Relaxed structures from a DFT study of Na on Ga's site at the threading screw (c-type) dislocation in GaN (P63mc)

They can include metastable forms and reference structures, such as a clean host or a free molecule. Learned potentials proposed many of the starting structures, and made any amorphous part.

The defect in the dipole's cell (Ga335N336Na), relaxed in r2SCAN:
672
Lattice="17.5781 -19.2567 2.5678 20.6375 19.2567 -2.5087 0 0 10.3674" pbc="T T T"
N 15.368 13.295 -1.372
N 16.96 10.533 -1.332
N 23.302 10.577 -1.312
N 24.888 13.337 -1.299
N 20.132 10.553 -1.244
N 18.535 13.312 -1.183
N 21.71 13.331 -1.163
N 23.282 16.097 -0.994
Ga 13.75 8.687 -0.909
Ga 26.516 8.742 -0.906
N 20.102 16.086 -0.945
Ga 15.34 11.443 -0.787
Ga 15.349 5.942 -0.656
Ga 24.904 6.02 -0.696
Ga 16.94 8.698 -0.68
Ga 23.318 8.742 -0.677
Ga 24.919 11.483 -0.742
Ga 20.133 8.714 -0.601
Ga 18.53 11.457 -0.614
Ga 21.722 11.476 -0.601
Ga 16.925 14.201 -0.56
Ga 18.546 5.958 -0.511
Ga 21.738 5.971 -0.522
Ga 20.117 14.214 -0.458
Ga 23.313 14.225 -0.514
Ga 23.365 3.223 -0.363
N 4.246 3.236 -0.252
Ga 16.966 3.207 -0.328
Ga 20.164 3.217 -0.282
Ga 18.503 16.954 -0.235
Ga 21.694 16.965 -0.226
Ga 12.204 0.459 0.019
Ga 15.397 0.464 -0.009
Ga 18.591 0.467 0.003
Ga 21.784 0.476 0.013
Ga 25.012 0.455 -0.007
N 32.815 3.219 -0.004
N 7.494 3.224 0.059
N 9.265 0.385 0.233
Ga 2.629 2.286 0.229
Ga 23.402 -2.269 0.389
Ga 5.826 2.282 0.352
Ga 34.458 2.266 0.379
N 28.231 -3.245 0.52
Ga 13.832 -2.282 0.479
N 9.053 5.942 0.505
N 31.233 5.967 0.464
Ga 26.572 -2.241 0.623
Ga 31.256 2.259 0.644
N 29.579 3.169 0.613
N 10.62 8.695 0.704
N 29.656 8.736 0.718
Ga 24.978 -5.032 0.797
N 8.947 -3.14 0.77
N 10.742 3.208 0.808
Ga 32.871 5.024 0.838
N 7.426 -5.915 0.909
Ga 12.246 -5.017 0.902
Ga 10.636 -2.242 0.933
Ga 9.052 2.38 0.872
Ga 7.393 5.025 0.874
N 28.068 5.963 0.896
N 12.224 5.938 0.975
N 13.792 8.693 1.047
Ga 10.652 -7.759 1.13
Ga 26.561 -7.805 1.093
N 26.484 8.734 1.05
Ga 28.13 -5.044 1.216
N 31.358 -3.187 1.193
Ga 8.985 7.77 1.155
N 15.379 11.451 1.167
N 24.894 11.5 1.213
N 5.808 -3.159 1.309
N 26.536 3.147 1.307
Ga 29.699 4.995 1.276
N 15.375 5.916 1.301
N 24.903 5.956 1.258
N 16.961 8.69 1.275
N 23.309 8.725 1.277
N 18.545 11.466 1.339
Ga 9.061 -4.979 1.355
N 29.485 -0.345 1.396
N 13.806 3.132 1.438
Ga 10.584 5.017 1.393
N 18.555 5.932 1.444
N 21.734 5.944 1.434
N 20.136 8.707 1.353
N 21.717 11.484 1.353
N 16.96 14.226 1.394
N 23.299 14.255 1.441
Ga 7.474 -7.761 1.485
Ga 29.735 -7.811 1.462
N 34.505 -3.178 1.531
Ga 12.164 7.778 1.543
Ga 28.114 7.8 1.52
N 20.124 14.239 1.496
Ga 29.678 -2.314 1.59
N 16.981 3.161 1.629
N 23.35 3.172 1.595
Ga 31.312 -5.061 1.712
N 7.161 -0.369 1.659
N 20.166 3.174 1.674
Ga 13.751 10.53 1.659
Ga 26.519 10.568 1.701
N 18.527 16.993 1.719
N 21.7 17.002 1.729
Ga 5.871 -5.027 1.776
N 4.157 -0.39 1.802
Ga 26.534 5.043 1.774
Ga 15.347 7.777 1.844
Ga 24.929 7.81 1.83
Ga 7.393 -2.251 1.883
N 1.012 -0.409 1.852
N 32.869 -0.41 1.863
N 36.052 -0.414 1.921
N 15.423 0.391 1.947
Ga 28.107 2.204 1.915
Ga 13.755 5.021 1.87
Ga 16.942 10.529 1.898
Ga 23.328 10.562 1.918
Ga 15.349 13.267 1.858
Ga 24.922 13.32 1.928
N 12.256 0.286 1.974
N 28.34 0.272 2.02
N 18.604 0.414 1.96
N 21.799 0.416 1.972
N 25.023 0.375 1.964
Ga 18.544 7.789 1.996
Ga 21.738 7.801 1.992
Ga 20.134 10.546 1.986
Ga 18.531 13.287 2.047
Ga 12.235 2.215 2.054
Ga 16.955 5.037 2.096
Ga 23.344 5.049 2.066
Ga 21.724 13.304 2.066
N 18.606 -16.025 2.247
Ga 4.242 -2.279 2.183
Ga 32.889 -2.318 2.174
N 2.614 2.349 2.185
Ga 24.951 2.281 2.246
Ga 20.151 5.046 2.156
Ga 23.313 16.058 2.233
N 15.395 -16.029 2.299
N 17.024 -2.338 2.278
N 20.217 -2.33 2.264
N 23.42 -2.335 2.35
Ga 8.805 0.34 2.308
Ga 15.39 2.284 2.316
N 34.434 2.332 2.338
N 5.802 2.378 2.301
Ga 20.114 16.043 2.282
N 13.841 -2.362 2.431
Ga 18.576 2.296 2.394
Ga 21.768 2.301 2.388
N 17.001 -13.29 2.497
N 20.211 -13.289 2.508
N 18.618 -5.072 2.485
N 21.816 -5.069 2.539
N 13.792 -13.288 2.644
N 18.609 -10.551 2.603
N 17.013 -7.813 2.627
N 20.215 -7.811 2.618
N 15.423 -5.079 2.581
N 26.644 -2.388 2.617
Ga 31.296 0.431 2.636
Ga 2.594 0.46 2.586
Ga 5.713 0.472 2.581
N 31.211 2.332 2.63
N 23.425 -13.296 2.692
N 15.404 -10.551 2.677
N 21.815 -10.553 2.685
Ga 17.018 -0.454 2.698
Ga 20.202 -0.448 2.701
Ga 23.401 -0.441 2.73
Ga 34.466 0.436 2.685
Ga 37.645 0.451 2.665
Ga 17.012 -16.974 2.798
N 13.815 -7.812 2.789
N 23.414 -7.812 2.762
N 25.01 -5.07 2.753
Ga 13.853 -0.461 2.751
Ga 26.627 -0.487 2.767
N 8.964 2.267 2.827
N 7.421 5.055 2.827
N 32.837 5.053 2.794
N 25.017 -10.559 2.922
N 12.202 -10.532 2.9
N 12.234 -5.089 2.854
N 10.68 -2.422 2.893
N 26.605 -7.806 3.049
Ga 18.624 -3.202 2.978
Ga 21.81 -3.194 3.019
Ga 4.199 3.209 2.974
Ga 15.416 -14.225 3.118
Ga 18.605 -14.223 3.056
Ga 21.792 -14.225 3.146
N 10.609 -7.767 3.088
Ga 15.45 -3.209 3.065
Ga 10.72 -0.535 3.104
N 9.031 7.759 3.113
Ga 17.015 -11.471 3.232
Ga 20.201 -11.47 3.239
Ga 17.031 -5.96 3.202
Ga 20.212 -5.954 3.184
N 28.206 -5.057 3.177
Ga 24.997 -3.187 3.202
Ga 32.848 3.166 3.205
N 29.627 5.025 3.24
Ga 15.431 -8.718 3.336
Ga 18.615 -8.714 3.255
Ga 21.796 -8.714 3.326
Ga 23.389 -5.954 3.32
N 9.008 -4.988 3.316
Ga 7.377 3.174 3.271
Ga 13.827 -11.467 3.378
Ga 23.384 -11.474 3.405
N 7.43 -7.75 3.443
N 29.783 -7.803 3.419
Ga 13.856 -5.971 3.379
Ga 12.305 -3.239 3.36
N 10.628 4.966 3.355
Ga 24.974 -8.72 3.546
N 29.882 -2.35 3.514
N 12.204 7.746 3.501
N 28.065 7.798 3.479
Ga 12.239 -8.699 3.561
Ga 26.555 -5.958 3.625
N 13.787 10.524 3.615
Ga 10.648 -11.464 3.667
Ga 10.655 -5.93 3.718
N 31.387 -5.059 3.666
N 5.839 -4.978 3.735
Ga 28.164 -3.222 3.747
N 26.449 5.053 3.726
Ga 8.979 5.918 3.729
Ga 31.281 5.944 3.674
N 26.483 10.57 3.657
N 7.425 -2.172 3.842
N 27.92 2.246 3.845
N 13.798 4.982 3.827
N 15.376 7.761 3.799
N 24.889 7.812 3.783
N 15.36 13.31 3.81
Ga 9.061 -8.691 3.888
Ga 28.147 -8.724 3.882
Ga 29.616 3.21 3.857
N 18.55 7.78 3.949
N 21.721 7.795 3.945
Ga 10.571 8.69 3.93
Ga 29.698 8.722 3.945
N 16.957 10.539 3.852
N 20.13 10.555 3.94
N 23.305 10.57 3.871
N 24.888 13.333 3.884
Ga 9.078 -3.163 3.974
N 12.245 2.174 3.998
Ga 10.568 3.132 4.001
N 23.303 5.031 4.02
N 18.529 13.319 4.002
N 21.709 13.33 4.021
Ga 29.733 -5.977 4.06
Ga 7.474 -5.927 4.136
N 32.958 -2.274 4.127
N 4.246 -2.233 4.139
N 16.969 5.009 4.051
N 20.14 5.024 4.11
Ga 28.095 5.971 4.13
N 24.848 2.251 4.196
Ga 12.156 5.924 4.202
N 20.097 16.089 4.239
N 23.281 16.096 4.19
N 15.388 2.244 4.27
N 18.563 2.261 4.348
N 21.725 2.267 4.342
Ga 13.749 8.692 4.274
Ga 26.517 8.732 4.277
Ga 31.339 -3.277 4.431
Ga 15.337 11.454 4.394
Ga 24.92 11.479 4.441
Ga 5.89 -3.175 4.533
N 2.636 0.499 4.539
N 5.844 0.532 4.514
Ga 26.439 3.277 4.525
Ga 15.347 5.944 4.527
Ga 24.911 5.996 4.483
Ga 16.939 8.702 4.503
Ga 23.322 8.733 4.505
Ga 29.808 -0.755 4.573
N 31.311 0.396 4.619
N 34.487 0.485 4.641
N 37.662 0.49 4.619
Ga 20.133 8.717 4.583
Ga 18.528 11.461 4.569
Ga 21.723 11.474 4.582
Ga 16.918 14.213 4.624
N 13.782 -0.509 4.707
N 16.986 -0.492 4.654
N 20.171 -0.487 4.656
N 23.331 -0.491 4.686
N 26.434 -0.503 4.731
Ga 13.748 3.194 4.66
Ga 18.543 5.961 4.672
Ga 21.734 5.974 4.662
Ga 20.115 14.216 4.726
Ga 23.313 14.224 4.669
N 16.997 -16.92 4.755
Ga 34.506 -3.233 4.76
Ga 23.323 3.231 4.829
N 18.606 -3.229 4.934
Ga 7.505 -0.404 4.898
N 4.245 3.236 4.931
Ga 16.959 3.208 4.856
Ga 20.148 3.22 4.902
Ga 18.498 16.96 4.948
N 18.6 -14.178 5.01
N 15.398 -3.231 5.021
N 21.811 -3.229 4.977
Ga 4.252 -0.45 5.036
Ga 27.983 0.545 4.972
Ga 21.692 16.965 4.957
N 15.399 -14.185 5.073
N 21.799 -14.17 5.1
N 20.215 -5.968 5.139
Ga 1.048 -0.462 5.08
Ga 32.906 -0.505 5.088
Ga 36.078 -0.475 5.149
N 10.467 -0.407 5.085
N 17.004 -11.445 5.185
N 20.207 -11.442 5.192
N 18.61 -8.706 5.208
N 17.009 -5.968 5.156
N 25.019 -3.228 5.164
Ga 12.201 0.459 5.203
Ga 15.393 0.464 5.175
Ga 18.58 0.467 5.188
Ga 21.754 0.475 5.197
Ga 24.899 0.496 5.18
N 7.494 3.224 5.242
N 32.817 3.223 5.167
N 13.8 -11.449 5.333
N 15.405 -8.707 5.29
N 21.815 -8.71 5.28
N 13.798 -5.96 5.335
N 23.421 -5.972 5.276
N 12.17 -3.204 5.324
N 23.41 -11.455 5.359
N 9.264 0.384 5.416
Ga 2.629 2.286 5.413
Ga 15.408 -16.063 5.525
Ga 18.596 -16.052 5.475
N 12.199 -8.698 5.517
N 25.016 -8.726 5.502
Ga 17.014 -2.285 5.507
Ga 20.202 -2.281 5.492
Ga 5.826 2.282 5.535
N 10.606 -11.461 5.622
N 26.619 -5.968 5.582
Ga 23.387 -2.27 5.578
Ga 34.459 2.269 5.561
N 31.237 5.984 5.632
Ga 17.007 -13.304 5.725
Ga 20.192 -13.299 5.737
N 10.59 -5.93 5.678
Ga 18.615 -5.036 5.715
N 28.247 -3.184 5.705
Ga 13.829 -2.283 5.663
N 9.052 5.942 5.689
Ga 18.606 -10.547 5.833
N 9.018 -8.695 5.844
N 28.197 -8.736 5.838
Ga 20.205 -7.79 5.848
Ga 15.43 -5.037 5.811
Ga 21.801 -5.033 5.769
Ga 26.556 -2.245 5.835
N 29.594 3.251 5.786
Ga 13.822 -13.31 5.867
Ga 23.376 -13.308 5.918
Ga 15.421 -10.549 5.906
Ga 21.792 -10.548 5.914
Ga 17.019 -7.792 5.857
Ga 31.267 2.325 5.857
N 10.619 8.695 5.887
N 29.653 8.739 5.901
Ga 13.834 -7.789 6.018
Ga 23.39 -7.793 5.991
N 29.784 -5.963 6.015
Ga 24.978 -5.024 5.982
N 8.946 -3.142 5.953
N 10.74 3.207 5.992
Ga 32.875 5.039 6.019
Ga 24.978 -10.562 6.149
Ga 12.236 -10.542 6.124
N 7.426 -5.92 6.093
Ga 12.244 -5.021 6.086
Ga 10.635 -2.244 6.117
Ga 9.051 2.38 6.055
Ga 7.393 5.025 6.057
N 28.051 5.978 6.084
N 12.223 5.938 6.159
N 13.791 8.692 6.23
N 26.477 8.743 6.232
Ga 10.648 -7.767 6.314
Ga 26.565 -7.793 6.276
Ga 8.984 7.77 6.338
N 15.382 11.443 6.348
Ga 28.142 -5.007 6.394
N 31.322 -3.143 6.387
N 26.413 3.225 6.443
N 24.882 5.981 6.435
N 24.891 11.504 6.397
Ga 9.06 -4.982 6.538
N 5.807 -3.161 6.493
Ga 29.714 5.071 6.475
N 15.374 5.916 6.484
N 16.961 8.688 6.458
N 20.133 8.709 6.536
N 23.301 8.735 6.458
N 18.544 11.467 6.523
N 21.714 11.488 6.535
Ga 29.733 -7.8 6.646
N 13.805 3.132 6.622
Ga 10.584 5.017 6.576
N 18.553 5.932 6.628
N 21.727 5.949 6.617
N 16.961 14.228 6.578
N 23.299 14.256 6.624
Ga 7.474 -7.767 6.669
N 34.49 -3.161 6.718
Ga 12.163 7.778 6.726
Ga 28.107 7.816 6.707
N 20.124 14.241 6.679
Ga 29.688 -2.15 6.85
N 7.16 -0.371 6.843
N 16.978 3.162 6.813
N 23.33 3.18 6.787
Ga 13.752 10.528 6.842
Ga 31.303 -5.033 6.89
Ga 28.095 2.427 6.924
N 20.158 3.176 6.858
Ga 26.517 10.574 6.886
N 18.532 16.996 6.902
N 21.701 17.002 6.912
Ga 5.871 -5.029 6.96
N 1.009 -0.409 7.036
N 4.157 -0.391 6.986
N 28.168 0.435 7.017
Ga 26.503 5.078 6.977
Ga 15.347 7.776 7.027
Ga 24.919 7.826 7.015
Ga 15.358 13.253 7.04
Ga 7.393 -2.253 7.066
N 32.82 -0.357 7.06
N 36.042 -0.407 7.107
N 15.421 0.391 7.131
N 18.6 0.414 7.144
N 24.992 0.402 7.149
Ga 13.755 5.021 7.053
Ga 16.944 10.525 7.082
Ga 23.325 10.568 7.101
Ga 24.922 13.323 7.112
N 12.255 0.286 7.158
N 21.788 0.418 7.156
Ga 12.234 2.215 7.238
Ga 18.543 7.788 7.18
Ga 21.735 7.805 7.176
Ga 20.134 10.547 7.17
Ga 18.533 13.287 7.23
Ga 21.724 13.306 7.249
Ga 16.954 5.037 7.28
Ga 20.148 5.047 7.34
Ga 23.337 5.058 7.251
N 18.606 -16.025 7.431
Ga 4.241 -2.28 7.367
N 20.216 -2.329 7.448
Ga 32.872 -2.28 7.355
N 2.615 2.349 7.369
Ga 23.313 16.059 7.416
N 15.395 -16.029 7.482
N 17.023 -2.338 7.461
N 23.419 -2.327 7.537
N 29.367 -0.202 7.503
Ga 8.804 0.339 7.491
Ga 15.388 2.284 7.5
Ga 24.946 2.309 7.451
N 34.444 2.35 7.519
N 5.802 2.377 7.484
Ga 20.116 16.043 7.466
N 13.841 -2.362 7.615
Ga 18.572 2.296 7.579
Ga 21.759 2.304 7.573
N 17.001 -13.29 7.68
N 20.211 -13.288 7.692
N 18.618 -5.072 7.669
N 21.816 -5.067 7.723
N 13.794 -13.286 7.824
N 18.609 -10.55 7.787
N 17.013 -7.812 7.81
N 20.215 -7.81 7.801
N 15.423 -5.078 7.764
N 26.649 -2.352 7.795
Ga 2.593 0.46 7.77
Ga 5.713 0.471 7.765
Ga 37.641 0.453 7.848
N 31.249 2.452 7.814
N 23.424 -13.296 7.876
N 21.815 -10.552 7.869
N 15.405 -10.55 7.86
N 23.415 -7.809 7.945
N 25.012 -5.06 7.936
Ga 13.852 -0.46 7.935
Ga 17.017 -0.454 7.883
Ga 20.199 -0.447 7.888
Ga 23.393 -0.432 7.923
Ga 34.451 0.451 7.866
Ga 31.273 0.564 7.888
Ga 17.012 -16.974 7.981
N 13.816 -7.81 7.971
N 12.233 -5.088 8.038
Ga 26.589 -0.431 8.029
N 8.964 2.265 8.011
N 7.421 5.053 8.011
N 32.862 5.095 7.974
N 25.016 -10.559 8.105
N 12.205 -10.527 8.079
N 10.68 -2.422 8.077
Ga 18.606 -14.223 8.239
N 26.603 -7.807 8.231
Ga 15.45 -3.208 8.248
Ga 18.624 -3.202 8.162
Ga 21.811 -3.192 8.204
Ga 4.2 3.208 8.158
Ga 15.417 -14.224 8.301
Ga 21.792 -14.225 8.33
N 10.609 -7.765 8.271
Ga 10.72 -0.535 8.287
N 9.031 7.756 8.296
Ga 17.016 -11.471 8.415
Ga 20.201 -11.469 8.422
Ga 18.615 -8.713 8.438
Ga 17.031 -5.96 8.385
Ga 20.212 -5.954 8.368
N 28.204 -5.064 8.351
Ga 25.004 -3.174 8.392
Ga 32.89 3.218 8.404
N 29.688 5.146 8.423
Ga 15.432 -8.717 8.519
Ga 21.797 -8.712 8.509
Ga 23.392 -5.949 8.503
N 9.007 -4.988 8.499
Ga 12.305 -3.238 8.543
Ga 7.377 3.173 8.454
N 10.629 4.964 8.538
Ga 13.829 -11.462 8.56
Ga 23.383 -11.474 8.588
N 29.782 -7.805 8.603
N 7.429 -7.748 8.626
Ga 13.856 -5.969 8.562
Ga 12.241 -8.695 8.743
Ga 24.973 -8.72 8.729
N 28.012 2.634 8.742
N 12.205 7.743 8.685
N 28.068 7.828 8.662
Ga 10.654 -11.448 8.847
Ga 26.554 -5.961 8.805
N 31.399 -5.082 8.84
N 29.905 -2.417 8.797
N 13.789 10.518 8.798
N 26.482 10.58 8.842
Ga 10.655 -5.928 8.902
N 5.838 -4.977 8.918
Ga 28.161 -3.243 8.935
N 26.436 5.125 8.924
Ga 8.979 5.916 8.913
Ga 31.325 6.002 8.872
N 7.425 -2.172 9.025
Ga 29.684 3.323 9.004
N 13.8 4.98 9.011
N 15.378 7.757 8.983
N 24.881 7.834 8.968
Ga 9.061 -8.687 9.071
Ga 28.146 -8.725 9.065
N 18.551 7.777 9.133
N 21.722 7.794 9.13
Ga 10.571 8.685 9.114
Ga 29.705 8.738 9.128
Ga 29.736 -5.98 9.243
Ga 9.078 -3.162 9.158
N 12.247 2.173 9.182
Ga 10.569 3.131 9.185
N 16.971 5.007 9.235
N 23.309 5.033 9.205
Ga 7.474 -5.925 9.32
N 32.966 -2.265 9.306
N 4.246 -2.233 9.322
N 20.143 5.022 9.294
Ga 28.11 5.999 9.303
N 24.934 2.274 9.406
Ga 12.157 5.922 9.386
N 15.392 2.244 9.454
N 18.573 2.262 9.533
N 21.752 2.269 9.527
Ga 31.385 -3.321 9.625
Ga 5.891 -3.174 9.717
Ga 29.818 -0.728 9.681
N 2.636 0.499 9.723
N 5.844 0.532 9.698
Ga 26.542 3.324 9.685
N 16.994 -0.49 9.838
N 20.189 -0.482 9.843
N 31.323 0.455 9.825
N 34.484 0.488 9.821
N 37.661 0.491 9.803
Ga 13.751 3.193 9.844
N 17.002 -16.918 9.938
Ga 34.513 -3.231 9.941
N 26.543 -0.561 9.944
N 13.786 -0.507 9.891
N 23.375 -0.476 9.878
N 18.611 -3.225 10.117
Ga 7.505 -0.404 10.081
Na 28.076 0.984 10.115
N 18.604 -14.177 10.194
N 15.401 -3.228 10.205
N 21.818 -3.224 10.16
Ga 4.252 -0.45 10.219
N 15.409 -14.178 10.256
N 21.8 -14.172 10.283
N 17.012 -5.964 10.339
N 20.217 -5.966 10.323
N 25.023 -3.245 10.35
Ga 1.048 -0.461 10.263
Ga 32.904 -0.505 10.267
Ga 36.077 -0.473 10.33
N 10.468 -0.406 10.268
N 17.009 -11.442 10.369
N 20.208 -11.442 10.375
N 18.613 -8.704 10.392
N 23.409 -11.457 10.542
N 13.811 -11.432 10.515
N 15.409 -8.699 10.473
N 21.815 -8.712 10.463
N 13.802 -5.953 10.518
N 23.419 -5.977 10.459
N 12.171 -3.2 10.507
Ga 15.418 -16.057 10.709
Ga 18.599 -16.052 10.659
N 12.207 -8.681 10.699
N 25.013 -8.732 10.685
Ga 17.018 -2.283 10.69
Ga 20.209 -2.279 10.675
N 10.626 -11.417 10.803
N 26.612 -5.987 10.763
Ga 17.015 -13.301 10.909
Ga 20.194 -13.299 10.921
N 10.592 -5.924 10.861
Ga 18.618 -5.033 10.898
Ga 18.61 -10.544 11.017
N 9.021 -8.681 11.027
N 28.196 -8.743 11.022
Ga 17.023 -7.788 11.041
Ga 20.207 -7.789 11.031
Ga 15.433 -5.033 10.995
Ga 21.804 -5.031 10.951
Ga 13.843 -13.29 11.054
Ga 23.376 -13.309 11.102
Ga 15.429 -10.54 11.09
Ga 21.793 -10.549 11.098
Ga 13.84 -7.779 11.202
Ga 23.389 -7.796 11.174
N 29.786 -5.977 11.199
Ga 24.977 -10.566 11.333
Ga 12.252 -10.519 11.31
